Relaxed point defects in KMgAs (P4/nmm)

Each is one defect in a periodic cell, named by the atoms that it adds and removes. Nearby atoms may have rearranged, and its site needn't be the most stable one. Unless it was free, the lattice is the bulk crystal's, which may come from another functional.

One As vacancy (As15K16Mg16, charge -1, atomic moments summing to 0.7 μB), relaxed in r2SCAN+rVV10:
47
Lattice="0 9.0614 -7.6995 9.0614 0 -7.6995 -9.0614 0 -7.6995" pbc="T T T"
K -1.105 7.959 -20.341
K 1.124 5.681 -18.17
As -1.185 3.446 -16.983
As -5.609 7.873 -16.986
As -1.128 7.93 -16.857
As 3.407 7.914 -16.831
Mg -1.031 1.205 -15.407
Mg 1.056 3.288 -15.405
Mg -1.137 5.647 -15.429
Mg 3.381 5.641 -15.387
Mg -3.41 7.921 -15.429
Mg 1.13 7.918 -15.382
Mg 5.68 7.942 -15.387
Mg -7.853 8.034 -15.411
As 1.115 5.629 -13.938
As -3.398 5.661 -13.937
As 5.663 5.662 -13.925
K 3.403 7.922 -12.666
K -5.654 3.408 -12.633
K 3.37 3.366 -12.64
K -1.19 3.452 -12.583
K -5.608 7.873 -12.584
K -1.143 7.915 -12.634
K -3.376 1.122 -10.472
K 5.642 1.137 -10.472
K 1.142 5.637 -10.471
K 5.664 5.661 -10.52
K 1.133 1.131 -10.401
K -3.399 5.661 -10.421
As -5.676 3.382 -9.154
As 3.394 3.392 -9.156
As -1.122 7.938 -9.157
As -1.143 3.407 -9.131
Mg -5.764 1.054 -7.707
Mg -1.139 1.128 -7.683
Mg 3.405 1.133 -7.683
Mg -3.416 3.379 -7.687
Mg 1.136 3.405 -7.683
Mg 5.676 3.4 -7.728
Mg -1.116 5.681 -7.688
Mg 3.404 5.675 -7.73
As -3.425 1.113 -6.24
As 1.132 1.131 -6.219
As 5.691 1.148 -6.239
As 1.151 5.697 -6.24
K -1.137 3.404 -4.967
K 1.133 1.131 -2.792

One As vacancy (As15K16Mg16, charge -3, atomic moments summing to 0.7 μB), relaxed in r2SCAN+rVV10:
47
Lattice="0 9.0614 -7.6995 9.0614 0 -7.6995 -9.0614 0 -7.6995" pbc="T T T"
K -1.199 7.862 -20.297
K 1.121 5.647 -18.167
As -1.17 3.432 -16.968
As -5.623 7.885 -16.973
As -1.13 7.93 -16.859
As 3.394 7.93 -16.876
Mg -1.116 5.63 -15.443
Mg 3.368 5.64 -15.432
Mg -3.43 7.943 -15.442
Mg 1.131 7.941 -15.397
Mg 5.683 7.956 -15.431
Mg -0.955 1.165 -15.235
Mg 1.096 3.211 -15.233
Mg -7.892 8.112 -15.232
As -3.398 5.661 -13.964
As 5.663 5.661 -13.976
As 1.125 5.691 -13.944
K -5.655 3.406 -12.672
K -1.143 7.917 -12.673
K 3.399 7.925 -12.687
K -1.206 3.472 -12.581
K 3.461 3.463 -12.595
K -5.59 7.853 -12.582
K 1.133 1.13 -10.572
K -3.409 1.117 -10.468
K 5.676 1.141 -10.468
K 1.144 5.672 -10.466
K 5.664 5.659 -10.518
K -3.397 5.661 -10.445
As -5.648 3.409 -9.222
As -1.129 3.391 -9.174
As 3.395 3.391 -9.16
As -1.147 7.913 -9.222
Mg -1.119 1.129 -7.694
Mg 3.384 1.131 -7.695
Mg -3.419 3.366 -7.73
Mg 1.135 3.381 -7.696
Mg 5.694 3.379 -7.742
Mg -1.103 5.683 -7.731
Mg 3.382 5.692 -7.744
Mg -5.84 1.095 -7.536
As -3.369 1.123 -6.24
As 1.132 1.131 -6.213
As 5.633 1.139 -6.242
As 1.143 5.634 -6.244
K -1.133 3.401 -4.987
K 1.135 1.13 -2.718

One As vacancy (As15K16Mg16, charge -2, atomic moments summing to 1.1 μB), relaxed in r2SCAN+rVV10:
47
Lattice="0 9.0614 -7.6995 9.0614 0 -7.6995 -9.0614 0 -7.6995" pbc="T T T"
K -1.185 7.875 -20.283
K 1.128 5.66 -18.155
As -1.148 3.412 -16.907
As -5.646 7.907 -16.911
As 3.395 7.929 -16.85
As -1.135 7.925 -16.84
Mg -1.116 5.638 -15.408
Mg 3.383 5.643 -15.415
Mg -3.423 7.944 -15.408
Mg 1.132 7.933 -15.379
Mg 5.682 7.942 -15.414
Mg -0.975 1.122 -15.292
Mg 1.14 3.241 -15.293
Mg -7.937 8.081 -15.296
As -3.399 5.662 -13.94
As 1.137 5.676 -13.929
As 5.663 5.662 -13.936
K -5.658 3.404 -12.66
K -1.14 7.92 -12.661
K 3.397 7.927 -12.652
K -1.161 3.426 -12.592
K 3.449 3.452 -12.581
K -5.639 7.9 -12.593
K -3.401 1.126 -10.456
K 1.133 1.132 -10.488
K 5.666 1.134 -10.456
K -3.399 5.661 -10.469
K 1.138 5.662 -10.456
K 5.664 5.66 -10.466
As -5.636 3.424 -9.232
As -1.159 7.899 -9.232
As -1.131 3.392 -9.15
As 3.4 3.398 -9.14
Mg -1.129 1.13 -7.678
Mg 3.392 1.131 -7.679
Mg -3.418 3.382 -7.714
Mg 1.133 3.39 -7.679
Mg 5.687 3.378 -7.707
Mg -1.119 5.68 -7.715
Mg 3.381 5.684 -7.709
Mg -5.819 1.138 -7.598
As -3.389 1.135 -6.228
As 1.132 1.131 -6.203
As 5.651 1.126 -6.229
As 1.128 5.649 -6.23
K -1.134 3.397 -4.953
K 1.132 1.13 -2.74

One As vacancy (As15K16Mg16, atomic moments summing to 0.4 μB), relaxed in r2SCAN+rVV10:
47
Lattice="0 9.0614 -7.6995 9.0614 0 -7.6995 -9.0614 0 -7.6995" pbc="T T T"
K -1.151 7.901 -20.358
K 1.133 5.652 -18.178
As -1.161 3.427 -16.965
As -5.623 7.891 -16.962
As -1.113 7.936 -16.902
As 3.409 7.918 -16.873
Mg -1.091 1.217 -15.376
Mg 1.049 3.354 -15.379
Mg 3.381 5.648 -15.401
Mg -1.13 5.658 -15.44
Mg -3.39 7.921 -15.439
Mg 1.136 7.927 -15.405
Mg 5.678 7.948 -15.401
Mg -7.835 7.964 -15.376
As -3.392 5.66 -13.954
As 5.669 5.659 -13.964
As 1.12 5.65 -13.93
K 3.428 3.412 -12.658
K 3.405 7.923 -12.664
K -5.654 3.398 -12.627
K -1.226 3.494 -12.606
K -5.558 7.828 -12.604
K -1.13 7.919 -12.627
K -3.399 1.12 -10.479
K 1.139 1.128 -10.502
K 5.677 1.134 -10.478
K 1.147 5.666 -10.477
K 5.669 5.658 -10.526
K -3.392 5.661 -10.417
As -1.131 3.399 -9.176
As 3.392 3.381 -9.203
As -5.704 3.345 -9.118
As -1.079 7.972 -9.118
Mg -5.692 1.04 -7.675
Mg -1.121 1.125 -7.705
Mg 3.399 1.131 -7.705
Mg -3.4 3.37 -7.702
Mg 1.142 3.389 -7.706
Mg 5.669 3.397 -7.739
Mg -1.103 5.67 -7.703
Mg 3.408 5.659 -7.74
As -3.395 1.11 -6.232
As 1.139 1.128 -6.232
As 5.674 1.147 -6.23
As 1.158 5.667 -6.232
K -1.128 3.396 -4.966
K 1.139 1.129 -2.786

One As vacancy (As35K36Mg36, charge +3), relaxed in r2SCAN+rVV10:
107
Lattice="0 0 -15.399 0 13.5921 -7.6995 13.5921 0 -7.6995" pbc="T T T"
K 12.33 12.33 -27.981
K 10.172 10.172 -25.85
As 12.458 7.91 -24.57
As 7.911 12.458 -24.57
As 12.457 12.456 -24.577
Mg 10.146 3.443 -23.072
Mg 12.414 5.711 -23.072
Mg 10.181 7.94 -23.102
Mg 3.444 10.145 -23.072
Mg 7.941 10.18 -23.102
Mg 12.454 10.189 -23.101
Mg 5.712 12.414 -23.072
Mg 10.189 12.454 -23.101
As 10.253 1.133 -21.61
As 5.663 5.663 -21.633
As 10.179 5.679 -21.617
As 5.679 10.179 -21.617
As 10.194 10.194 -21.633
As 1.133 10.253 -21.61
K 12.455 12.454 -20.352
K 7.916 3.426 -20.325
K 12.33 3.527 -20.28
K 3.426 7.915 -20.325
K 7.928 7.928 -20.329
K 12.433 7.943 -20.325
K 3.528 12.329 -20.28
K 7.943 12.433 -20.325
K 5.79 1.133 -18.274
K 1.133 5.79 -18.274
K 10.191 1.132 -18.152
K 5.691 5.69 -18.185
K 10.172 5.685 -18.15
K 1.133 10.191 -18.152
K 5.685 10.172 -18.15
K 10.167 10.167 -18.186
As 3.382 3.382 -16.857
As 7.911 3.398 -16.871
As 12.457 3.4 -16.877
As 3.399 7.91 -16.87
As 7.929 7.928 -16.873
As 12.458 7.946 -16.871
As 3.4 12.456 -16.878
As 7.947 12.458 -16.871
As 12.475 12.475 -16.856
Mg 3.678 1.132 -15.629
Mg 1.132 3.678 -15.629
Mg 7.935 1.132 -15.419
Mg 12.447 1.132 -15.4
Mg 5.711 3.443 -15.372
Mg 10.189 3.403 -15.401
Mg 3.444 5.711 -15.372
Mg 7.94 5.676 -15.402
Mg 12.454 5.667 -15.401
Mg 1.133 7.935 -15.419
Mg 5.676 7.94 -15.402
Mg 10.181 7.917 -15.402
Mg 12.414 10.145 -15.373
Mg 3.404 10.189 -15.401
Mg 7.917 10.18 -15.402
Mg 1.133 12.447 -15.4
Mg 10.146 12.414 -15.373
Mg 5.668 12.454 -15.401
As 5.605 1.133 -13.91
As 10.172 1.133 -13.943
As 1.133 5.604 -13.91
As 5.679 5.678 -13.917
As 10.194 5.663 -13.933
As 1.133 10.172 -13.943
As 5.663 10.194 -13.933
As 10.179 10.179 -13.918
K 12.453 3.403 -12.654
K 3.403 12.453 -12.654
K 7.942 3.424 -12.626
K 3.528 3.527 -12.58
K 3.425 7.942 -12.626
K 7.928 7.928 -12.63
K 12.432 7.915 -12.626
K 7.915 12.432 -12.626
K 10.067 1.132 -10.574
K 1.133 10.067 -10.573
K 5.666 1.133 -10.453
K 1.133 5.666 -10.453
K 5.685 5.685 -10.451
K 10.166 5.691 -10.486
K 5.692 10.166 -10.486
K 1.133 1.133 -10.33
As 3.4 3.4 -9.178
As 7.946 3.398 -9.171
As 12.475 3.382 -9.158
As 3.399 7.946 -9.171
As 7.928 7.928 -9.174
As 3.382 12.474 -9.157
Mg 12.18 1.133 -7.929
Mg 1.133 12.18 -7.929
Mg 3.411 1.132 -7.7
Mg 7.922 1.132 -7.72
Mg 1.132 3.41 -7.7
Mg 5.668 3.403 -7.701
Mg 3.404 5.667 -7.701
Mg 7.917 5.676 -7.702
Mg 1.132 7.922 -7.72
Mg 5.677 7.917 -7.702
As 1.133 1.133 -6.252
As 5.685 1.133 -6.244
As 1.133 5.685 -6.244
K 3.405 3.404 -4.953
K 1.133 1.132 -2.868

One As vacancy (As35K36Mg36, charge +1), relaxed in r2SCAN+rVV10:
107
Lattice="0 0 -15.399 0 13.5921 -7.6995 13.5921 0 -7.6995" pbc="T T T"
K 12.389 12.389 -28.007
K 10.181 10.181 -25.86
As 12.462 7.917 -24.569
As 7.917 12.462 -24.569
As 12.458 12.458 -24.575
Mg 12.454 5.666 -23.098
Mg 10.192 7.93 -23.102
Mg 7.929 10.192 -23.102
Mg 12.458 10.188 -23.101
Mg 5.666 12.454 -23.098
Mg 10.188 12.458 -23.101
As 10.247 1.133 -21.619
As 5.664 5.665 -21.633
As 10.192 5.665 -21.63
As 1.133 10.247 -21.619
As 5.665 10.193 -21.63
As 10.193 10.194 -21.633
K 7.93 3.405 -20.33
K 12.387 3.469 -20.308
K 3.405 7.93 -20.33
K 7.928 7.928 -20.334
K 12.452 7.929 -20.331
K 3.468 12.387 -20.308
K 7.929 12.453 -20.33
K 12.456 12.456 -20.338
K 5.684 1.133 -18.194
K 10.185 1.132 -18.16
K 1.133 5.684 -18.194
K 5.672 5.672 -18.175
K 10.181 5.675 -18.16
K 1.132 10.184 -18.16
K 5.675 10.181 -18.16
K 10.186 10.186 -18.176
As 3.389 3.39 -16.874
As 7.917 3.395 -16.869
As 12.458 3.399 -16.876
As 3.395 7.917 -16.869
As 7.928 7.928 -16.873
As 12.462 7.94 -16.869
As 3.399 12.458 -16.876
As 7.94 12.462 -16.869
As 12.468 12.468 -16.874
Mg 3.412 1.132 -15.457
Mg 1.132 3.412 -15.457
Mg 7.918 1.132 -15.404
Mg 12.453 1.133 -15.4
Mg 5.666 3.403 -15.398
Mg 10.188 3.4 -15.402
Mg 3.403 5.666 -15.397
Mg 7.929 5.665 -15.401
Mg 12.458 5.669 -15.401
Mg 1.132 7.918 -15.403
Mg 5.664 7.929 -15.401
Mg 10.192 7.928 -15.401
Mg 3.399 10.188 -15.401
Mg 7.928 10.192 -15.402
Mg 12.454 10.191 -15.399
Mg 1.133 12.454 -15.4
Mg 5.669 12.458 -15.401
Mg 10.191 12.455 -15.399
As 5.61 1.133 -13.919
As 10.181 1.133 -13.934
As 1.132 5.611 -13.919
As 5.664 5.664 -13.929
As 10.193 5.664 -13.933
As 1.132 10.181 -13.933
As 5.664 10.194 -13.933
As 10.193 10.194 -13.93
K 7.929 3.404 -12.63
K 12.454 3.402 -12.638
K 3.466 3.466 -12.607
K 3.404 7.929 -12.63
K 7.928 7.928 -12.634
K 12.453 7.929 -12.631
K 3.402 12.455 -12.638
K 7.929 12.453 -12.631
K 5.671 1.133 -10.46
K 10.174 1.131 -10.495
K 1.133 5.671 -10.459
K 5.676 5.675 -10.461
K 10.186 5.671 -10.477
K 1.132 10.173 -10.495
K 5.671 10.186 -10.477
K 1.131 1.131 -10.435
As 3.398 3.398 -9.176
As 7.94 3.395 -9.17
As 12.467 3.39 -9.175
As 3.395 7.94 -9.17
As 7.928 7.928 -9.175
As 3.39 12.467 -9.176
Mg 12.445 1.133 -7.757
Mg 1.133 12.445 -7.758
Mg 3.404 1.132 -7.7
Mg 7.939 1.132 -7.704
Mg 1.132 3.404 -7.7
Mg 5.669 3.4 -7.702
Mg 10.191 3.403 -7.699
Mg 3.399 5.669 -7.702
Mg 7.928 5.665 -7.703
Mg 1.132 7.939 -7.704
Mg 5.665 7.928 -7.703
Mg 3.403 10.191 -7.699
As 1.133 1.133 -6.239
As 5.677 1.133 -6.234
As 1.133 5.677 -6.234
K 3.403 3.403 -4.939
K 1.133 1.133 -2.823

One As vacancy (As35K36Mg36, charge +2, atomic moments summing to 0.3 μB), relaxed in r2SCAN+rVV10:
107
Lattice="0 0 -15.399 0 13.5921 -7.6995 13.5921 0 -7.6995" pbc="T T T"
K 12.367 12.367 -27.999
K 10.178 10.178 -25.862
As 12.46 7.913 -24.575
As 7.913 12.46 -24.576
As 12.457 12.457 -24.581
Mg 10.167 3.422 -23.091
Mg 12.435 5.69 -23.09
Mg 10.186 7.935 -23.108
Mg 3.422 10.167 -23.091
Mg 7.935 10.186 -23.108
Mg 12.455 10.189 -23.106
Mg 5.69 12.435 -23.091
Mg 10.189 12.455 -23.107
As 10.247 1.133 -21.618
As 5.665 5.665 -21.639
As 10.188 5.67 -21.631
As 1.133 10.247 -21.618
As 5.67 10.188 -21.631
As 10.193 10.193 -21.639
K 12.453 12.453 -20.352
K 7.923 3.416 -20.333
K 12.365 3.491 -20.3
K 3.416 7.923 -20.333
K 7.928 7.929 -20.338
K 12.441 7.936 -20.334
K 3.491 12.365 -20.3
K 7.936 12.442 -20.334
K 5.735 1.133 -18.235
K 10.188 1.132 -18.16
K 1.133 5.735 -18.235
K 5.681 5.681 -18.186
K 10.178 5.679 -18.162
K 1.132 10.188 -18.16
K 5.679 10.178 -18.162
K 10.175 10.176 -18.187
As 3.384 3.384 -16.868
As 7.913 3.397 -16.876
As 12.457 3.4 -16.881
As 3.397 7.913 -16.876
As 7.928 7.928 -16.88
As 12.46 7.944 -16.876
As 3.4 12.457 -16.881
As 7.943 12.46 -16.876
As 12.473 12.473 -16.869
Mg 3.547 1.132 -15.543
Mg 1.132 3.547 -15.543
Mg 7.926 1.133 -15.417
Mg 12.45 1.133 -15.405
Mg 5.69 3.422 -15.391
Mg 10.188 3.402 -15.407
Mg 3.422 5.69 -15.391
Mg 7.934 5.671 -15.408
Mg 12.455 5.669 -15.406
Mg 1.133 7.926 -15.417
Mg 5.67 7.935 -15.408
Mg 10.186 7.923 -15.408
Mg 3.402 10.188 -15.407
Mg 7.923 10.186 -15.408
Mg 12.435 10.168 -15.391
Mg 1.133 12.45 -15.405
Mg 10.167 12.436 -15.391
Mg 5.669 12.456 -15.407
As 5.611 1.133 -13.919
As 10.176 1.133 -13.943
As 1.133 5.611 -13.919
As 5.669 5.669 -13.931
As 10.193 5.665 -13.939
As 1.133 10.176 -13.943
As 5.664 10.194 -13.939
As 10.188 10.189 -13.931
K 12.452 3.404 -12.652
K 3.404 12.452 -12.652
K 7.935 3.415 -12.634
K 3.49 3.49 -12.599
K 3.415 7.935 -12.633
K 7.928 7.929 -12.638
K 12.442 7.923 -12.634
K 7.923 12.442 -12.634
K 5.668 1.133 -10.46
K 10.121 1.133 -10.536
K 1.133 5.668 -10.46
K 5.679 5.679 -10.464
K 10.176 5.682 -10.488
K 1.133 10.121 -10.536
K 5.681 10.176 -10.488
K 1.132 1.133 -10.392
As 3.399 3.4 -9.181
As 7.943 3.397 -9.177
As 12.472 3.384 -9.169
As 3.397 7.944 -9.177
As 7.928 7.928 -9.182
As 3.384 12.473 -9.169
Mg 12.31 1.133 -7.843
Mg 1.133 12.31 -7.843
Mg 3.408 1.133 -7.705
Mg 7.931 1.133 -7.717
Mg 1.132 3.408 -7.705
Mg 5.669 3.402 -7.707
Mg 3.402 5.669 -7.707
Mg 7.923 5.671 -7.709
Mg 1.133 7.931 -7.717
Mg 5.671 7.923 -7.709
As 1.133 1.133 -6.249
As 5.682 1.133 -6.243
As 1.133 5.682 -6.244
K 3.406 3.406 -4.952
K 1.133 1.133 -2.846
